Relaxed crystal structures

GaAlAs2 (R3m), relaxed in r2SCAN:
{"group": "R3m", "cell": {"a": 4.011, "c": 39.298}, "sites": [["Ga", "3a", 0, 0, 0], ["Ga", "3a", 0, 0, 0.2502], ["Al", "3a", 0, 0, 0.5001], ["Al", "3a", 0, 0, 0.7499], ["As", "3a", 0, 0, 0.0626], ["As", "3a", 0, 0, 0.3126], ["As", "3a", 0, 0, 0.5626], ["As", "3a", 0, 0, 0.8126]]}
